Relaxed structures from a DFT study of a Ga vacancy near the interface of Al2O3 on GaN(0001)

They can include metastable forms and reference structures, such as a clean host or a free molecule. Learned potentials proposed many of the starting structures, and made any amorphous part.

A periodic cell (Al52Ga74H4N75O79, net moment 1 μB), relaxed in r2SCAN:
284
Lattice="11.4785 0 0 -0.4415 11.47 0 -0.3313 -0.3754 23.6772" pbc="T T T"
N 7.861 5.493 0.029
N 0.795 10.085 0.038
N 8.74 2.455 0.107
N 2.516 4.004 0.062
N 10.95 4.784 0.124
N 6.96 8.556 0.142
N 6.541 0.173 0.232
N 0.335 1.685 0.19
N 4.748 6.26 0.167
N 1.68 7.057 0.236
N 3.908 9.368 0.178
N 10.041 7.83 0.294
N 9.154 10.887 0.284
Ga 5.161 1.485 0.673
Ga 2.157 2.196 0.7
Ga 7.355 3.736 0.67
Ga 4.309 4.462 0.712
Ga 2.547 10.627 0.743
Ga 10.474 3.006 0.769
Ga 1.222 5.24 0.796
Ga 9.571 6.001 0.807
Ga 6.549 6.745 0.752
Ga 3.485 7.568 0.785
Ga 0.342 8.353 0.833
Ga 5.669 9.828 0.824
Ga 10.966 11.334 0.799
Ga 8.302 0.731 0.852
Ga 8.68 9.082 0.889
N 4.253 4.264 2.629
N 5.192 1.438 2.664
N 2.103 2.2 2.672
N 10.504 2.969 2.721
N 7.406 3.724 2.671
N 1.221 5.262 2.74
N 6.728 6.846 2.67
N 3.259 7.736 2.684
N 2.537 10.638 2.709
N 10.955 11.373 2.74
N 8.293 0.693 2.779
N 9.618 6.01 2.756
N 0.342 8.333 2.769
N 8.722 9.1 2.811
N 5.651 9.865 2.762
Ga 3.434 0.952 3.348
Ga 6.517 0.191 3.377
Ga 0.349 1.693 3.366
Ga 8.734 2.481 3.378
Ga 5.675 3.208 3.36
Ga 2.517 3.98 3.388
Ga 10.938 4.742 3.396
Ga 7.847 5.473 3.389
Ga 1.635 7.023 3.427
Ga 10.045 7.802 3.398
Ga 6.947 8.595 3.437
Ga 3.888 9.404 3.405
Ga 0.796 10.113 3.407
Ga 9.183 10.888 3.406
N 6.52 0.184 5.323
N 3.425 0.941 5.305
N 0.348 1.693 5.321
N 8.742 2.47 5.332
N 5.651 3.221 5.301
N 2.535 3.984 5.327
N 10.945 4.748 5.346
N 7.856 5.512 5.324
N 10.061 7.808 5.345
N 3.869 9.37 5.334
N 0.785 10.106 5.349
N 4.763 6.299 5.387
N 1.656 7.042 5.354
N 6.97 8.598 5.361
N 9.187 10.883 5.351
Ga 4.325 4.531 5.895
Ga 6.508 6.79 5.929
Ga 3.451 7.555 5.927
Ga 11.392 -0.083 5.999
Ga 8.29 0.682 5.971
Ga 5.186 1.451 5.957
Ga 2.106 2.203 5.982
Ga 10.51 2.962 5.987
Ga 7.408 3.739 5.967
Ga 1.226 5.26 6.004
Ga 9.612 6.024 5.976
Ga 0.344 8.323 5.997
Ga 8.747 9.093 5.985
Ga 5.636 9.873 5.977
Ga 2.543 10.634 5.984
N 8.293 0.67 7.922
N 5.176 1.449 7.901
N 2.096 2.199 7.94
N 10.519 2.951 7.946
N 7.416 3.738 7.912
N 4.313 4.503 7.867
N 9.611 6.021 7.923
N 6.553 6.818 7.897
N 3.419 7.582 7.899
N 0.345 8.315 7.947
N 8.768 9.093 7.931
N 5.633 9.885 7.918
N 2.531 10.633 7.929
N -0.074 -0.095 7.953
N 1.217 5.26 7.968
Ga 8.738 2.452 8.55
Ga 5.631 3.237 8.507
Ga 2.577 3.979 8.542
Ga 4.769 6.302 8.463
Ga 6.979 8.614 8.518
Ga 3.861 9.362 8.542
Ga 6.511 0.205 8.566
Ga 3.424 0.933 8.588
Ga 0.349 1.669 8.633
Ga 10.906 4.748 8.586
Ga 7.842 5.532 8.56
Ga 1.681 7.059 8.577
Ga 10.066 7.788 8.591
Ga 0.79 10.084 8.618
Ga 9.195 10.881 8.585
N 5.631 3.255 10.436
N 4.781 6.324 10.399
N 6.486 0.255 10.514
N 3.399 0.926 10.543
N 8.741 2.453 10.487
N 2.601 3.977 10.505
N 7.815 5.534 10.524
N 10.07 7.754 10.545
N 6.99 8.67 10.451
N 3.853 9.378 10.483
N 9.217 10.889 10.531
N 0.345 1.636 10.628
N 10.876 4.744 10.56
N 1.697 7.031 10.563
N 0.801 10.021 10.582
Ga 1.226 5.217 11.004
Ga 10.476 2.929 11.145
Ga 7.392 3.721 11.051
Ga 4.378 4.565 11.062
Ga 6.508 6.871 11.065
Ga 3.492 7.587 11.082
Ga 8.773 9.112 11.094
Ga 5.632 9.925 11.062
Ga 8.28 0.67 11.185
Ga 5.142 1.527 11.178
Ga 2.123 2.216 11.2
Ga 2.539 10.612 11.209
Ga 9.535 6.021 11.275
Ga 0.34 8.238 11.254
Ga -0.51 11.273 11.301
H 8.315 0.615 12.718
O 1.107 5.031 12.838
O 6.582 7.386 12.833
O 7.317 3.369 12.877
O 4.776 4.788 12.908
O 3.881 7.51 12.887
O 9.075 8.967 12.925
O 5.337 9.999 12.878
O 4.77 1.954 12.955
O 1.835 2.453 13.038
O 10.399 3.005 13.085
O 9.034 6.135 13.136
O -0.248 10.713 13.098
O 2.558 10.838 13.094
O 0.225 7.858 13.165
Al 5.605 3.323 13.742
Al 8.139 7.675 13.659
Al 0.518 3.589 13.789
Al 5.295 8.384 13.802
Al 8.731 2.906 13.884
Al 4.028 6.069 13.915
Al 0.84 6.382 13.935
Al 4.168 10.895 13.938
Al 10.57 9.205 14.07
Al 1.134 11.143 14.306
Al 2.863 2.403 14.504
O 8.655 1.337 14.755
O -0.287 5.24 14.83
O 2.428 6.204 14.761
Al 9.343 5.74 14.912
O 6.966 8.623 14.852
O 5.537 0.473 15.007
O 4.12 3.617 14.991
O 4.251 9.422 14.972
O 5.081 6.859 15.062
O 9.65 7.629 15.104
O 0.422 0.787 15.177
O 3.05 0.751 15.217
O 6.646 2.984 15.228
O 8.975 4.022 15.183
O 0.716 9.629 15.234
O 9.444 10.251 15.22
Al 10.149 0.508 15.368
O 1.372 3.148 15.352
Al 7.023 1.18 15.588
O 7.529 5.947 15.654
Al 7.96 9.645 15.939
Al 6.5 7.322 16.123
Al 7.46 4.227 16.286
Al 4.499 0.847 16.494
Al 2.423 6.5 16.506
Al 0.634 1.986 16.629
Al -0.156 5.078 16.633
O 7.251 11.097 16.557
Al 4.341 3.972 16.72
Al 4.072 9.165 16.661
O 10.331 1.455 16.838
O 0.746 6.516 16.899
O 2.592 8.223 16.851
Al 0.977 9.099 16.889
O 9.73 5.832 16.964
Al 9.619 7.618 17.017
O 7.969 8.279 17.084
O 6.145 1.446 17.206
O 3.813 2.376 17.275
O 5.918 4.533 17.366
O 3.225 5.221 17.417
O 5.328 8.06 17.35
O 10.767 8.908 17.436
O 0.006 3.568 17.505
O 3.977 10.76 17.459
O 8.5 3.824 17.772
Al 9.55 2.459 18.025
Al 7.141 0.37 18.075
O 1.513 1.402 18.12
O 1.555 9.859 18.475
Al 9.057 5.367 18.694
O 8.49 1.188 18.757
Al 3.287 2.32 18.958
O 9.693 7.232 19.007
Al 5.069 7.682 19.063
Al 10.266 9.306 19.117
Al 1.53 -0.018 19.206
Al 5.888 4.64 19.192
O 5.903 10.799 19.251
O -0.632 11.025 19.308
Al 0.303 3.476 19.38
O 2.131 3.681 19.356
O 10.702 4.967 19.447
Al 2.923 5.325 19.37
O 4.644 6.016 19.426
O 3.745 8.817 19.43
O 8.679 10.127 19.356
Al 4.088 10.659 19.357
O 10.558 2.203 19.497
O 1.67 6.647 19.46
O 3.391 0.607 19.598
Al 1.94 8.451 19.65
Al 9.859 0.505 19.678
O 4.803 3.274 19.665
O 7.53 5.212 19.703
Al -0.2 6.672 19.818
O 6.495 8.098 19.938
Al 7.11 9.692 19.864
O 0.112 8.508 20.081
O 1.577 -0.278 21.14
O 6.733 2.085 21.331
O 0.526 3.624 21.305
O 3.038 5.14 21.302
O 3.978 10.629 21.324
O 9.323 0.631 21.412
O 3.401 2.287 21.549
Al 5.238 2.935 21.542
O 5.802 4.771 21.531
O 2.038 8.654 21.471
O 8.959 3.857 21.576
Al 7.6 5.131 21.644
O 10.781 6.319 21.56
O 7.238 9.763 21.635
Al 3.162 0.461 21.677
O 8.019 6.921 21.724
O 4.828 7.642 21.745
O 10.023 9.263 21.743
Al 0.473 9.593 21.766
Al 8.346 2.132 21.895
Al 2.226 3.641 21.85
Al 10.602 4.519 21.918
Al 6.631 8.072 21.884
Al 4.476 5.897 21.967
Al 3.665 9.01 22.002
Al 9.626 7.526 22.145
Al 8.762 10.479 22.143
H -0.018 1.289 22.846
H 6.246 -0.231 22.888
H 1.33 6.702 22.893
N 5.266 2.859 23.631
N 3.093 0.513 23.653

A periodic cell (Al52Ga74H4N75O79, charge +4, net moment 1 μB), relaxed in r2SCAN:
284
Lattice="11.4785 0 0 -0.4415 11.47 0 -0.3313 -0.3754 23.6772" pbc="T T T"
N 0.793 10.061 0.035
N 10.915 4.772 0.108
N 7.797 5.493 0.148
N 4.718 6.224 0.138
N 0.318 1.662 0.177
N 8.706 2.454 0.157
N 6.944 8.509 0.214
N 3.918 9.328 0.231
N 6.526 0.182 0.257
N 1.739 7.054 0.33
N 10.043 7.823 0.291
N 9.138 10.873 0.289
Ga 4.244 4.442 0.44
Ga 2.14 2.157 0.646
Ga 1.192 5.231 0.726
Ga 2.534 10.591 0.732
Ga 5.114 1.382 0.811
Ga 10.472 2.993 0.756
Ga 7.415 3.751 0.823
Ga 9.555 6.012 0.795
Ga 6.471 6.725 0.794
Ga 0.344 8.335 0.825
Ga 5.683 9.829 0.833
Ga 10.956 11.302 0.776
Ga 8.3 0.714 0.873
Ga 3.551 7.54 0.859
Ga 8.688 9.062 0.884
N 5.521 3.271 0.98
N 2.147 2.147 2.638
N 10.56 2.955 2.715
N 1.237 5.249 2.696
N 2.555 10.553 2.707
N 10.975 11.32 2.727
N 8.321 0.676 2.8
N 5.187 1.255 2.771
N 7.543 3.723 2.786
N 9.549 6.032 2.759
N 0.434 8.267 2.771
N 8.736 9.046 2.813
N 5.69 9.839 2.769
N 6.178 6.785 2.916
N 3.766 7.407 2.918
Ga 5.828 3.003 3.17
Ga 6.581 0.121 3.443
Ga 3.428 0.863 3.398
Ga 0.339 1.621 3.364
Ga 8.827 2.436 3.433
Ga 10.873 4.752 3.386
Ga 7.809 5.481 3.45
Ga 1.725 6.976 3.437
Ga 10.096 7.788 3.409
Ga 3.942 9.409 3.417
Ga 0.815 10.064 3.416
Ga 9.202 10.853 3.413
Ga 2.187 3.828 3.456
N 4.873 6.668 3.522
Ga 6.978 8.62 3.458
N 4.807 6.439 4.938
N 5.643 3.248 5.13
N 3.422 0.935 5.322
N 0.37 1.694 5.307
N 2.537 3.99 5.284
N 10.958 4.755 5.324
N 7.862 5.537 5.344
N 1.689 7.04 5.34
N 10.088 7.809 5.343
N 3.897 9.396 5.33
N 0.803 10.101 5.345
N 9.213 10.883 5.347
N 6.555 0.192 5.358
N 8.773 2.464 5.357
N 6.996 8.629 5.363
Ga 4.337 4.489 5.791
Ga 5.196 1.457 5.928
Ga 7.42 3.733 5.932
Ga 6.595 6.848 5.936
Ga 3.422 7.632 5.927
Ga -0.067 -0.088 6.016
Ga 8.327 0.678 6.008
Ga 2.11 2.171 6.018
Ga 10.535 2.965 6.008
Ga 1.217 5.283 6.022
Ga 9.641 6.036 5.996
Ga 0.356 8.333 6.011
Ga 8.792 9.107 6.006
Ga 5.66 9.897 6.018
Ga 2.543 10.637 6.013
N 4.335 4.555 7.728
N 6.538 6.83 7.845
N 3.452 7.58 7.843
N 8.316 0.675 7.933
N 5.188 1.477 7.86
N 2.114 2.216 7.937
N 10.541 2.961 7.941
N 7.42 3.744 7.861
N 1.231 5.271 7.947
N 9.623 6.029 7.918
N 0.369 8.321 7.94
N 8.786 9.101 7.931
N 5.647 9.899 7.928
N 2.546 10.635 7.932
N -0.054 -0.086 7.951
Ga 8.752 2.463 8.546
Ga 5.643 3.259 8.472
Ga 2.598 4.001 8.519
Ga 7.847 5.533 8.538
Ga 4.782 6.315 8.47
Ga 6.997 8.634 8.528
Ga 6.528 0.231 8.568
Ga 3.445 0.94 8.591
Ga 10.917 4.753 8.597
Ga 1.697 7.068 8.579
Ga 10.085 7.798 8.601
Ga 3.879 9.374 8.552
Ga 0.802 10.093 8.641
Ga 9.217 10.892 8.61
Ga 0.36 1.676 8.653
N 5.637 3.272 10.388
N 4.79 6.332 10.375
N 7.003 8.676 10.442
N 6.497 0.27 10.5
N 3.413 0.931 10.527
N 8.752 2.472 10.469
N 2.622 3.994 10.468
N 10.893 4.754 10.546
N 7.818 5.547 10.484
N 1.716 7.039 10.542
N 10.085 7.77 10.534
N 3.863 9.381 10.471
N 9.233 10.906 10.54
N 0.357 1.647 10.625
N 0.807 10.031 10.588
Ga 7.4 3.734 11.035
Ga 1.242 5.228 11.004
Ga 10.486 2.94 11.146
Ga 4.393 4.571 11.053
Ga 6.519 6.878 11.06
Ga 3.503 7.597 11.084
Ga 8.788 9.127 11.097
Ga 5.644 9.938 11.055
Ga 8.29 0.69 11.184
Ga 5.155 1.538 11.159
Ga 2.14 2.225 11.181
Ga 9.547 6.034 11.236
Ga 2.546 10.617 11.217
Ga 0.355 8.246 11.258
Ga -0.496 11.285 11.329
H 8.321 0.653 12.716
O 1.098 5.048 12.831
O 6.581 7.396 12.82
O 4.779 1.97 12.924
O 7.332 3.379 12.854
O 4.819 4.803 12.876
O 3.896 7.515 12.877
O 9.082 8.991 12.922
O 5.338 10.015 12.861
O 1.846 2.47 13.006
O 10.408 3.021 13.076
O 9.032 6.154 13.071
O 0.241 7.867 13.146
O -0.239 10.733 13.125
O 2.553 10.82 13.088
Al 8.135 7.698 13.637
Al 5.622 3.33 13.716
Al 0.534 3.592 13.767
Al 5.298 8.407 13.79
Al 8.739 2.905 13.877
Al 4.064 6.067 13.892
Al 0.869 6.406 13.936
Al 4.165 10.912 13.921
Al 10.583 9.222 14.067
Al 1.141 11.111 14.358
Al 2.869 2.39 14.469
O 2.467 6.183 14.736
O 8.661 1.343 14.756
Al 9.372 5.738 14.791
O 6.964 8.644 14.833
O 4.122 3.623 14.939
O -0.276 5.289 14.852
O 5.55 0.495 14.98
O 9.664 7.623 15.043
O 4.269 9.443 14.961
O 5.093 6.858 15.065
O 3.064 0.726 15.176
O 6.671 3.013 15.205
O 9.003 4.049 15.164
O 0.434 0.759 15.26
O 1.377 3.137 15.318
O 0.689 9.569 15.258
O 9.439 10.261 15.25
Al 10.152 0.527 15.403
Al 7.025 1.211 15.575
O 7.607 6.003 15.617
Al 7.923 9.69 15.922
Al 6.512 7.337 16.102
Al 7.491 4.282 16.229
Al 4.503 0.844 16.447
Al 2.492 6.533 16.46
Al 0.609 2.058 16.616
Al 4.103 9.196 16.648
O 7.224 11.128 16.561
Al 4.32 3.976 16.659
Al -0.125 5.217 16.661
O 10.301 1.61 16.814
O 0.776 6.72 16.762
Al 9.585 7.675 16.86
O 2.673 8.223 16.873
Al 0.944 8.899 16.888
O 9.789 5.937 17.127
O 7.965 8.312 17.066
O 6.116 1.483 17.191
O 3.757 2.375 17.176
O 5.898 4.636 17.228
O 3.178 5.198 17.42
O 5.359 8.087 17.351
O 0.164 3.719 17.541
O 10.723 8.839 17.509
O 3.978 10.785 17.462
O 8.468 3.906 17.78
Al 9.421 2.473 18.045
Al 7.076 0.372 18.065
O 1.49 1.397 18.135
O 1.538 9.809 18.473
O 8.417 1.191 18.778
Al 3.068 2.222 18.762
Al 9.041 5.458 18.774
Al 5.888 4.724 19.003
Al 5.071 7.71 19.051
Al 1.469 -0.089 19.199
Al 10.187 9.222 19.186
Al 2.904 5.318 19.329
O 9.632 7.257 19.316
Al 4.056 10.657 19.346
O 5.864 10.82 19.278
O -0.682 10.993 19.33
O 4.833 3.336 19.447
Al 0.25 3.483 19.385
O 4.638 6.034 19.434
O 1.624 6.622 19.437
O 8.631 10.141 19.427
O 10.506 2.21 19.455
O 2.134 3.622 19.475
O 3.743 8.816 19.463
O 3.382 0.638 19.622
O 10.633 4.949 19.604
Al 9.813 0.494 19.679
O 7.452 5.223 19.729
Al 1.937 8.436 19.661
Al -0.212 6.68 19.93
Al 7.056 9.713 19.913
O 6.48 8.101 19.971
O 0.128 8.521 20.144
O 1.592 -0.288 21.145
Al 5.209 2.937 21.111
O 0.479 3.549 21.322
O 3.004 5.159 21.276
O 3.978 10.617 21.347
O 9.26 0.647 21.429
O 6.602 2.045 21.525
O 2.05 8.612 21.504
O 3.554 2.332 21.625
O 8.866 3.841 21.621
O 5.728 4.656 21.635
Al 7.522 5.099 21.646
Al 3.197 0.457 21.653
Al 2.213 3.616 21.695
O 10.834 6.313 21.671
O 7.191 9.748 21.696
O 7.976 6.863 21.795
O 4.833 7.625 21.79
O 9.992 9.255 21.757
Al 0.473 9.569 21.751
Al 8.273 2.116 21.946
Al 10.556 4.504 21.857
Al 4.456 5.894 21.899
Al 6.621 8.049 21.907
Al 3.666 8.993 22.016
Al 9.607 7.508 22.117
Al 8.735 10.473 22.134
H -0.043 1.269 22.832
H 6.208 -0.196 22.912
H 1.472 6.754 22.986
N 3.1 0.495 23.658
N 2.15 3.597 23.672

A periodic cell (Al52Ga74H4N75O79, charge +2, net moment 1 μB), relaxed in r2SCAN:
284
Lattice="11.4785 0 0 -0.4415 11.47 0 -0.3313 -0.3754 23.6772" pbc="T T T"
N 5.595 3.186 0.021
N 2.492 3.962 0.04
N 8.723 2.449 0.124
N 10.932 4.783 0.125
N 7.815 5.502 0.12
N 0.793 10.057 0.052
N 6.538 0.144 0.23
N 0.31 1.659 0.181
N 4.727 6.182 0.215
N 6.944 8.499 0.22
N 3.908 9.299 0.246
N 1.739 7.049 0.335
N 10.049 7.816 0.324
N 9.14 10.866 0.295
Ga 4.273 4.379 0.619
Ga 5.145 1.427 0.66
Ga 2.136 2.142 0.659
Ga 7.347 3.725 0.681
Ga 10.466 3 0.757
Ga 1.212 5.225 0.767
Ga 9.551 5.997 0.817
Ga 6.482 6.713 0.844
Ga 5.673 9.817 0.842
Ga 2.541 10.58 0.75
Ga 10.956 11.305 0.793
Ga 8.296 0.718 0.85
Ga 3.552 7.508 0.92
Ga 0.355 8.332 0.85
Ga 8.679 9.062 0.904
N 2.1 2.154 2.64
N 5.163 1.423 2.653
N 10.495 2.982 2.713
N 7.346 3.751 2.68
N 1.25 5.248 2.721
N 2.559 10.566 2.719
N 10.957 11.346 2.739
N 8.296 0.71 2.779
N 9.536 6.024 2.773
N 0.423 8.281 2.789
N 8.712 9.066 2.828
N 5.669 9.908 2.774
N 6.214 6.832 2.922
N 3.733 7.443 2.934
Ga 3.421 0.9 3.343
Ga 5.651 3.149 3.322
Ga 2.468 3.904 3.345
Ga 6.53 0.213 3.388
Ga 0.324 1.676 3.357
Ga 8.727 2.497 3.378
Ga 10.908 4.759 3.387
Ga 7.745 5.508 3.402
Ga 1.75 6.987 3.431
Ga 10.075 7.796 3.408
Ga 3.938 9.385 3.423
Ga 0.805 10.089 3.416
Ga 9.177 10.881 3.407
N 4.816 6.464 3.459
Ga 6.93 8.63 3.46
N 4.798 6.426 5.012
N 5.636 3.269 5.243
N 6.526 0.235 5.324
N 3.424 0.962 5.289
N 0.354 1.719 5.306
N 8.741 2.505 5.321
N 2.553 4.015 5.263
N 10.95 4.776 5.327
N 7.844 5.551 5.32
N 1.688 7.061 5.346
N 10.076 7.831 5.346
N 3.887 9.422 5.345
N 0.791 10.124 5.349
N 9.194 10.915 5.346
N 6.987 8.662 5.376
Ga 4.327 4.575 5.81
Ga 6.561 6.868 5.914
Ga 3.442 7.639 5.913
Ga -0.079 -0.06 6.002
Ga 8.302 0.714 5.978
Ga 5.176 1.48 5.951
Ga 2.111 2.219 5.971
Ga 10.515 2.988 5.982
Ga 7.413 3.769 5.955
Ga 1.226 5.286 5.988
Ga 9.621 6.051 5.974
Ga 0.354 8.344 6
Ga 8.775 9.132 5.997
Ga 5.65 9.933 6
Ga 2.539 10.665 5.993
N 4.328 4.577 7.763
N 6.536 6.848 7.847
N 3.449 7.599 7.85
N -0.066 -0.069 7.947
N 8.302 0.698 7.919
N 5.177 1.491 7.882
N 2.107 2.234 7.915
N 10.525 2.978 7.929
N 7.416 3.767 7.885
N 1.224 5.284 7.936
N 9.612 6.045 7.91
N 0.36 8.335 7.939
N 8.78 9.119 7.933
N 5.642 9.925 7.923
N 2.537 10.657 7.925
Ga 8.745 2.481 8.546
Ga 5.63 3.28 8.48
Ga 2.591 4.016 8.51
Ga 7.843 5.558 8.546
Ga 4.779 6.335 8.477
Ga 6.989 8.65 8.518
Ga 3.872 9.393 8.539
Ga 6.519 0.248 8.571
Ga 3.428 0.96 8.585
Ga 0.355 1.696 8.629
Ga 10.91 4.771 8.581
Ga 1.694 7.08 8.563
Ga 10.077 7.811 8.596
Ga 0.794 10.108 8.626
Ga 9.205 10.91 8.598
N 5.63 3.283 10.404
N 4.789 6.345 10.389
N 6.997 8.689 10.442
N 6.491 0.283 10.51
N 3.404 0.944 10.528
N 8.746 2.482 10.474
N 2.616 4.003 10.466
N 10.886 4.766 10.543
N 7.818 5.559 10.501
N 1.712 7.051 10.539
N 10.077 7.774 10.538
N 3.859 9.395 10.469
N 9.224 10.913 10.538
N 0.35 1.658 10.613
N 0.804 10.04 10.581
Ga 7.394 3.744 11.042
Ga 1.236 5.237 10.992
Ga 10.483 2.951 11.144
Ga 4.384 4.584 11.061
Ga 6.519 6.893 11.067
Ga 3.499 7.611 11.083
Ga 8.782 9.132 11.101
Ga 5.639 9.949 11.058
Ga 8.287 0.7 11.186
Ga 5.142 1.551 11.166
Ga 2.129 2.237 11.176
Ga 2.542 10.629 11.209
Ga -0.059 -0.177 11.318
Ga 9.543 6.04 11.268
Ga 0.349 8.253 11.253
H 8.325 0.659 12.719
O 1.111 5.042 12.82
O 6.596 7.398 12.83
O 4.76 1.971 12.941
O 7.321 3.373 12.862
O 4.794 4.798 12.896
O 3.901 7.525 12.879
O 9.088 8.978 12.928
O 5.343 10.017 12.869
O 1.846 2.465 13.005
O 10.409 3.015 13.077
O 9.047 6.139 13.123
O 0.234 7.859 13.147
O -0.237 10.729 13.113
O 2.562 10.826 13.086
Al 5.616 3.325 13.738
Al 8.156 7.682 13.662
Al 0.536 3.595 13.778
Al 5.313 8.407 13.8
Al 8.737 2.905 13.882
Al 4.054 6.082 13.901
Al 0.86 6.392 13.928
Al 4.168 10.912 13.939
Al 10.584 9.213 14.079
Al 1.149 11.111 14.338
Al 2.889 2.381 14.46
O 2.455 6.191 14.74
O 8.676 1.337 14.762
O -0.259 5.25 14.838
O 6.977 8.63 14.85
Al 9.366 5.738 14.896
O 5.559 0.484 14.997
O 4.134 3.601 14.975
O 4.275 9.438 14.969
O 5.091 6.867 15.066
O 9.643 7.624 15.101
O 3.085 0.726 15.188
O 0.461 0.755 15.244
O 6.667 2.982 15.214
O 8.981 4.032 15.172
O 0.714 9.572 15.235
O 9.457 10.264 15.234
O 1.401 3.127 15.319
Al 10.178 0.523 15.392
Al 7.042 1.181 15.588
O 7.551 5.959 15.67
Al 7.969 9.653 15.935
Al 6.511 7.331 16.125
Al 7.464 4.235 16.265
Al 4.517 0.842 16.484
Al 2.474 6.516 16.475
Al 0.663 2.032 16.639
Al -0.099 5.156 16.642
O 7.248 11.093 16.561
Al 4.318 3.958 16.702
Al 4.106 9.178 16.657
O 10.345 1.563 16.819
O 0.763 6.668 16.805
O 2.659 8.216 16.851
Al 0.961 8.942 16.874
O 9.768 5.836 16.994
Al 9.597 7.616 17.009
O 7.964 8.292 17.091
O 6.151 1.45 17.207
O 3.801 2.361 17.261
O 5.898 4.531 17.333
O 3.181 5.195 17.418
O 5.349 8.064 17.362
O 10.738 8.891 17.449
O 0.166 3.667 17.523
O 3.997 10.762 17.472
O 8.484 3.835 17.773
Al 9.467 2.43 18.038
Al 7.108 0.335 18.075
O 1.532 1.416 18.162
O 1.54 9.799 18.467
Al 9.05 5.367 18.708
O 8.467 1.141 18.764
Al 3.23 2.268 18.923
O 9.671 7.214 19.049
Al 5.874 4.625 19.14
Al 5.067 7.663 19.061
Al 10.258 9.294 19.121
Al 1.524 -0.067 19.188
O 5.898 10.77 19.276
O -0.645 11.023 19.286
Al 0.289 3.47 19.376
Al 2.909 5.315 19.368
O 4.633 5.994 19.422
O 1.633 6.62 19.449
O 8.677 10.105 19.436
Al 4.086 10.621 19.369
O 10.524 2.209 19.471
O 2.141 3.651 19.457
O 10.665 4.945 19.515
O 3.74 8.784 19.458
O 3.392 0.569 19.621
O 4.803 3.254 19.644
Al 9.851 0.491 19.692
O 7.498 5.195 19.711
Al 1.931 8.425 19.663
Al -0.227 6.665 19.857
Al 7.096 9.662 19.904
O 6.471 8.069 19.983
O 0.098 8.501 20.109
O 1.57 -0.322 21.136
O 0.488 3.577 21.325
O 3.021 5.141 21.323
O 9.314 0.625 21.43
O 6.703 2.04 21.37
O 3.97 10.576 21.361
Al 5.216 2.91 21.456
O 2.028 8.597 21.501
O 3.421 2.256 21.571
O 8.913 3.852 21.613
O 5.781 4.728 21.58
Al 7.566 5.12 21.631
O 10.786 6.315 21.601
Al 3.16 0.417 21.66
O 7.218 9.725 21.685
Al 2.212 3.608 21.767
O 8.009 6.89 21.768
O 4.822 7.596 21.813
O 10.017 9.244 21.782
Al 0.464 9.556 21.77
Al 8.323 2.115 21.91
Al 10.577 4.511 21.897
Al 6.617 8.034 21.925
Al 4.463 5.861 21.996
Al 3.649 8.957 22.043
Al 8.752 10.459 22.144
Al 9.62 7.513 22.171
H -0.057 1.263 22.837
H 6.244 -0.264 22.886
H 1.483 6.749 22.994
N 3.082 0.464 23.65
